Relaxed structures: amorphous Co44Fe40Zr16

A learned potential made each cell by melting and quenching, and DFT then relaxed it at 0 K.

A cell of the glass, with its volume free (Co44Fe40Zr16), relaxed in r2SCAN:
100
Lattice="10.9559 0 0 0 10.9559 0 0 0 10.9559" pbc="T T T"
Fe 5.709 4.7 0.041
Co 8.439 10.141 0.072
Co 7.893 6.003 0.203
Co 10.197 4.716 0.561
Co 7.747 3.448 0.697
Co 10.035 0.825 0.755
Co 1.054 2.827 0.946
Co 1.806 5.14 0.918
Co 3.045 7.274 0.927
Co 3.452 0.862 0.976
Fe 5.506 7.057 1.012
Fe 5.457 2.716 1.285
Co 10.547 6.821 1.319
Fe 7.697 0.922 1.528
Co 1.064 8.569 1.596
Fe 9.607 2.75 1.939
Fe 4.014 5.155 1.935
Fe 8.029 7.467 2.06
Zr 3.848 9.327 2.183
Co 6.77 9.547 2.157
Zr 1.229 0.604 2.298
Fe 3.046 2.858 2.295
Co 6.478 5.086 2.41
Fe 8.839 5.173 2.411
Zr 9.597 9.722 2.438
Co 1.682 6.644 2.722
Fe 5.229 0.855 2.755
Co 7.19 2.48 3.145
Zr 0.613 4.148 3.268
Fe 5.995 7.548 3.343
Fe 4.952 3.396 3.595
Fe 10.184 7.083 3.595
Co 9.636 1.222 3.713
Fe 7.521 0.14 3.911
Fe 3.614 7.157 3.864
Co 3.309 0.034 4.115
Fe 8.957 3.625 4.204
Co 3.035 4.847 4.228
Zr 1.17 9.1 4.233
Fe 5.479 9.881 4.294
Fe 7.967 8.671 4.432
Co 5.296 5.715 4.558
Fe 7.96 6.172 4.588
Co 0.645 0.725 4.856
Co 6.732 3.908 4.992
Zr 2.777 2.212 5.09
Co 1.356 6.606 5.075
Fe 5.562 1.552 5.273
Co 10.204 5.316 5.32
Co 3.371 8.811 5.441
Fe 7.922 1.767 5.67
Co 5.675 8.086 5.702
Fe 10.445 2.623 5.752
Co 10.124 7.805 5.829
Fe 1.427 4.423 5.98
Fe 4.508 4.054 6.059
Co 6.984 10.314 6.199
Zr 9.796 10.551 6.285
Fe 2.145 10.647 6.433
Co 8.524 4.047 6.499
Fe 4.621 10.568 6.518
Co 8.001 8.293 6.755
Zr 6.535 5.948 6.923
Zr 3.431 6.488 6.92
Co 1.233 8.424 6.908
Co 6.427 3.029 7.256
Co 9.163 6.19 7.261
Co 4.114 2.257 7.524
Fe 0.573 6.252 7.45
Zr 1.052 1.815 7.741
Co 10.591 4.148 7.706
Co 8.991 1.936 7.777
Fe 6.368 0.781 7.944
Fe 2.599 4.117 8.002
Fe 5.836 8.838 8.12
Fe 3.321 8.867 8.058
Fe 10.112 8.441 8.35
Fe 4.982 4.421 8.59
Co 1.109 10.048 8.613
Fe 7.998 9.943 8.691
Zr 3.574 0.265 8.944
Co 8 7.283 8.936
Co 10.021 0.173 9.139
Zr 7.853 4.3 9.115
Co 10.028 5.987 9.538
Fe 5.816 6.604 9.462
Co 1.032 4.671 9.712
Fe 5.731 2.343 9.798
Zr 1.374 7.478 9.849
Fe 7.906 1.355 9.917
Zr 10.243 2.722 10.017
Fe 3.624 5.824 10.147
Co 4.304 8.306 10.126
Fe 1.292 0.807 10.421
Zr 3.206 3.119 10.435
Co 9.337 8.01 10.733
Co 6.92 8.39 10.681
Fe 10.921 9.737 10.806
Co 2.491 9.75 10.883
Zr 5.752 10.683 10.877

A cell of the glass, with its volume free (Co44Fe40Zr16), relaxed in r2SCAN:
100
Lattice="10.9494 0 0 0 10.9494 0 0 0 10.9494" pbc="T T T"
Co 3.041 4.121 0.085
Co 3.571 7.013 0.095
Co 0.069 1.455 0.304
Fe 0.7 3.846 0.393
Zr 4.512 9.68 0.438
Co 10.691 7.283 0.616
Co 1.751 8.542 0.615
Zr 10.166 9.811 0.642
Co 6.787 1.243 0.851
Fe 2.403 1.667 1.099
Zr 8.885 3.265 1.136
Co 1.721 6.069 1.145
Fe 8.08 6.224 1.25
Fe 6.268 4.12 1.377
Fe 5.634 6.974 1.713
Fe 4.023 5.249 2.031
Zr 7.341 9.964 2.184
Fe 0.855 0.045 2.276
Co 9.362 0.94 2.274
Co 4.444 2.805 2.293
Fe 3.274 7.665 2.349
Fe 0.282 2.478 2.413
Fe 2.158 3.871 2.362
Co 9.172 7.906 2.457
Co 4.865 0.549 2.622
Zr 10.588 5.494 2.642
Fe 2.935 10.054 2.661
Fe 6.905 2.128 3.021
Fe 0.818 8.266 3.009
Co 7.975 5.043 3.27
Co 5.039 8.983 3.291
Fe 2.577 1.549 3.537
Co 7.02 7.37 3.458
Co 2.269 5.95 3.635
Co 10.025 9.884 3.598
Co 9.306 3.022 3.726
Co 5.751 4.516 3.692
Fe 4.668 6.542 4.219
Fe 10.902 1.151 4.419
Fe 3.556 4.019 4.4
Co 8.41 0.796 4.481
Fe 6.208 0.086 4.627
Co 1.399 10.329 4.614
Fe 9.58 7.408 4.675
Fe 7.948 9.206 4.691
Fe 4.926 2.082 4.844
Co 3.81 10.553 4.844
Zr 0.879 3.636 4.87
Fe 2.838 8.255 4.884
Fe 7.341 3.478 5.071
Fe 9.485 4.95 5.277
Fe 0.713 6.35 5.275
Fe 5.603 8.765 5.522
Zr 7.198 6.396 5.802
Co 0.342 8.558 5.817
Co 2.719 1.641 5.875
Fe 9.347 2.436 6.038
Co 2.784 5.645 6.11
Fe 5.23 4.243 6.315
Zr 9.911 10.598 6.454
Co 4.653 6.787 6.556
Co 7.322 10.58 6.734
Fe 6.758 1.919 6.846
Fe 4.932 0.091 6.854
Co 8.645 8.443 6.889
Co 2.446 3.631 6.981
Fe 0.435 1.895 7.068
Fe 10.08 6.474 7.135
Co 3.836 8.933 7.138
Co 1.95 7.542 7.173
Zr 1.99 10.544 7.316
Co 0.065 4.21 7.43
Co 4.322 2.159 7.633
Zr 8.279 4.254 7.676
Co 8.741 1.357 8.114
Co 6.061 5.881 8.248
Zr 6.052 8.845 8.331
Fe 3.882 4.464 8.542
Fe 8.14 7.012 8.602
Co 5.939 3.519 8.651
Co 4.092 6.972 8.796
Zr 10.938 8.466 8.893
Fe 8.604 9.959 8.901
Co 6.447 0.68 8.992
Co 3.875 0.002 9.095
Fe 10.732 0.403 9.108
Zr 1.947 2.341 9.248
Zr 1.726 5.809 9.162
Co 10.194 2.804 9.392
Co 2.766 8.72 9.386
Fe 7.647 2.698 9.844
Zr 9.862 5.475 10.031
Fe 7.293 5.141 10.198
Zr 4.794 2.151 10.549
Fe 5.018 5.268 10.548
Co 6.167 7.412 10.451
Fe 1.863 10.673 10.456
Co 8.745 0.816 10.602
Co 7.018 9.904 10.593
Co 8.424 8.031 10.729

A cell of the glass, with its volume free (Co44Fe40Zr16), relaxed in r2SCAN:
100
Lattice="10.9472 0 0 0 10.9472 0 0 0 10.9472" pbc="T T T"
Fe 7.002 9.722 0.033
Fe 6.655 1.189 0.12
Fe 8.635 2.914 0.12
Zr 4.595 3.019 0.279
Co 8.91 0.269 0.585
Fe 1.666 2.808 0.763
Co 3.956 7.115 0.825
Co 0.246 9.681 0.847
Co 8.333 5.228 0.861
Co 2.559 8.927 0.881
Co 9.933 7.336 1.023
Co 4.639 0.265 1.11
Zr 10.874 4.889 1.197
Co 5.554 5.476 1.175
Co 10.39 2.229 1.464
Co 4.982 9.022 1.624
Fe 6.883 3.59 1.673
Zr 7.181 7.527 1.679
Co 8.911 9.303 1.85
Zr 2.883 4.982 2.128
Co 6.813 10.587 2.216
Zr 1.925 0.105 2.299
Co 1.421 6.903 2.313
Co 8.081 1.628 2.4
Co 10.256 0.248 2.508
Fe 5.649 1.822 2.571
Co 3.31 2.295 2.561
Fe 9.075 3.841 2.953
Co 9.395 6.358 3.107
Fe 0.903 2.776 3.237
Co 7.093 5.36 3.248
Fe 3.193 8.372 3.167
Fe 5.103 6.769 3.262
Co 5.045 4.173 3.403
Zr 0.087 8.549 3.392
Co 4.346 10.815 3.578
Fe 5.958 9.101 3.911
Co 9.317 1.917 4.379
Fe 0.328 0.475 4.499
Fe 6.577 0.685 4.51
Fe 7.048 3.179 4.501
Fe 7.727 7.448 4.462
Zr 8.726 10.115 4.465
Co 2.575 1.311 4.628
Zr 0.334 5.282 4.614
Fe 3.238 5.997 4.617
Co 2.73 3.669 4.657
Fe 4.659 2.185 4.775
Co 2.319 9.883 4.851
Fe 8.404 5.334 5.272
Co 1.692 7.618 5.296
Co 4.211 8.421 5.318
Co 0.693 2.659 5.69
Fe 5.839 6.627 5.739
Co 9.847 7.428 5.672
Fe 4.772 4.401 5.875
Fe 0.169 9.429 6.043
Fe 6.883 9.167 6.211
Fe 1.616 0.463 6.53
Co 7.691 0.7 6.511
Co 10.071 0.695 6.513
Zr 4.497 10.865 6.451
Fe 5.975 2.261 6.819
Zr 9.036 3.156 6.762
Co 3.238 2.296 6.929
Fe 3.329 6.957 6.863
Co 6.769 4.465 7.238
Zr 2.139 4.606 7.201
Co 9.024 9.431 7.284
Co 2.544 9.199 7.397
Co 10.505 5.09 7.477
Zr 8.164 6.668 7.614
Fe 5.155 8.354 7.641
Zr 0.593 7.415 7.896
Fe 0.552 2.071 8.01
Fe 5.122 6.018 8.122
Co 0.232 10.414 8.228
Fe 6.464 0.004 8.37
Fe 4.64 3.727 8.413
Co 2.434 0.483 8.638
Fe 7.201 8.784 8.819
Zr 8.905 0.915 9.026
Fe 4.645 1.427 8.975
Fe 6.84 2.675 9.089
Co 8.655 4.356 9.233
Co 3.114 7.312 9.294
Fe 2.429 2.826 9.386
Fe 1.514 5.138 9.821
Co 10.18 6.049 9.795
Co 1.604 9.477 9.765
Zr 4.369 9.763 9.769
Co 10.836 3.338 9.857
Fe 6.473 4.952 9.949
Zr 9.652 8.976 9.969
Co 3.886 5.291 10.116
Co 7.98 6.913 10.205
Fe 5.657 7.375 10.165
Fe 0.314 0.832 10.464
Fe 2.753 0.818 10.85
Fe 1.111 7.335 10.852

A cell of the glass, with its volume free (Co44Fe40Zr16), relaxed in r2SCAN:
100
Lattice="10.9442 0 0 0 10.9442 0 0 0 10.9442" pbc="T T T"
Zr 9.904 6.648 0.055
Zr 1.355 4.494 0.166
Fe 7.94 4.226 0.271
Co 7.101 10.917 0.289
Co 0.692 10.839 0.377
Fe 5.997 2.464 0.456
Co 8.011 8.776 0.548
Co 3.579 3.523 0.674
Co 1.824 7.082 0.742
Co 8.416 2.051 0.948
Fe 10.9 1.932 1.145
Co 2.507 9.498 1.132
Zr 3.368 1.038 1.303
Co 5.819 4.909 1.296
Co 5.096 9.661 1.355
Co 0.022 8.754 1.451
Fe 4.052 7.577 1.567
Fe 9.925 4.109 1.712
Fe 6.39 7.402 1.922
Zr 9.145 10.711 2.104
Co 6.138 0.844 2.201
Fe 3.158 5.463 2.265
Co 10.919 6.22 2.345
Fe 8.147 5.736 2.443
Fe 4.715 3.264 2.544
Fe 8.87 7.983 2.542
Co 1.892 7.984 2.857
Co 6.819 9.599 2.931
Zr 1.511 3.121 3.002
Zr 7.374 3.173 3.025
Co 9.768 2.037 3.262
Zr 1.207 10.822 3.29
Fe 3.984 9.413 3.466
Fe 5.602 5.554 3.551
Co 10.761 8.683 3.93
Fe 9.817 4.269 4.025
Co 3.877 7.004 4.092
Fe 6.882 7.578 4.329
Co 7.532 0.671 4.355
Fe 3.48 4.121 4.372
Zr 4.884 1.488 4.452
Zr 1.207 5.928 4.458
Fe 9.409 6.763 4.493
Co 9.711 0.235 4.912
Co 7.701 5.249 4.862
Co 8.464 9.208 4.86
Fe 5.892 10.076 5.037
Co 2.336 1.717 5.052
Fe 2.023 8.454 5.11
Fe 0.027 2.226 5.31
Co 5.676 3.982 5.356
Fe 3.16 10.535 5.474
Co 8.318 2.624 5.582
Fe 4.371 8.41 6.019
Fe 0.71 10.643 6.009
Fe 3.471 5.661 6.084
Co 10.791 7.814 6.119
Fe 5.789 6.421 6.175
Fe 1.562 3.817 6.267
Fe 3.744 2.943 6.567
Zr 9.94 4.783 6.57
Fe 8.336 6.996 6.764
Fe 6.822 8.838 6.81
Co 7.529 0.576 6.862
Co 9.89 1.326 7.109
Fe 7.259 4.655 7.093
Fe 1.356 6.312 7.114
Fe 6.158 2.505 7.184
Zr 9.453 9.629 7.404
Zr 4.842 0.031 7.517
Fe 2.035 1.226 7.456
Zr 2.047 8.994 7.73
Co 4.89 4.633 7.773
Co 3.711 6.808 8.026
Co 0.316 2.707 8.227
Fe 8.422 2.9 8.273
Fe 2.507 4.466 8.358
Co 10.383 7.243 8.374
Co 5.131 8.54 8.378
Co 6.353 6.478 8.48
Co 0.469 10.849 8.712
Co 0.152 4.932 8.797
Fe 8.59 5.434 8.99
Co 7.198 10.059 9.011
Co 8.064 7.889 9.088
Co 6.695 1.467 9.282
Zr 4.049 2.433 9.334
Fe 1.708 6.693 9.403
Co 6.461 4.04 9.451
Fe 2.643 10.879 9.728
Zr 9.402 0.997 9.831
Co 1.426 1.955 10.119
Fe 3.472 8.514 10.159
Co 1.052 8.806 10.153
Fe 9.789 9.382 10.169
Co 4.962 10.746 10.2
Co 9.985 3.546 10.32
Zr 4.33 5.797 10.316
Fe 5.92 8.402 10.533
Co 7.125 6.361 10.828
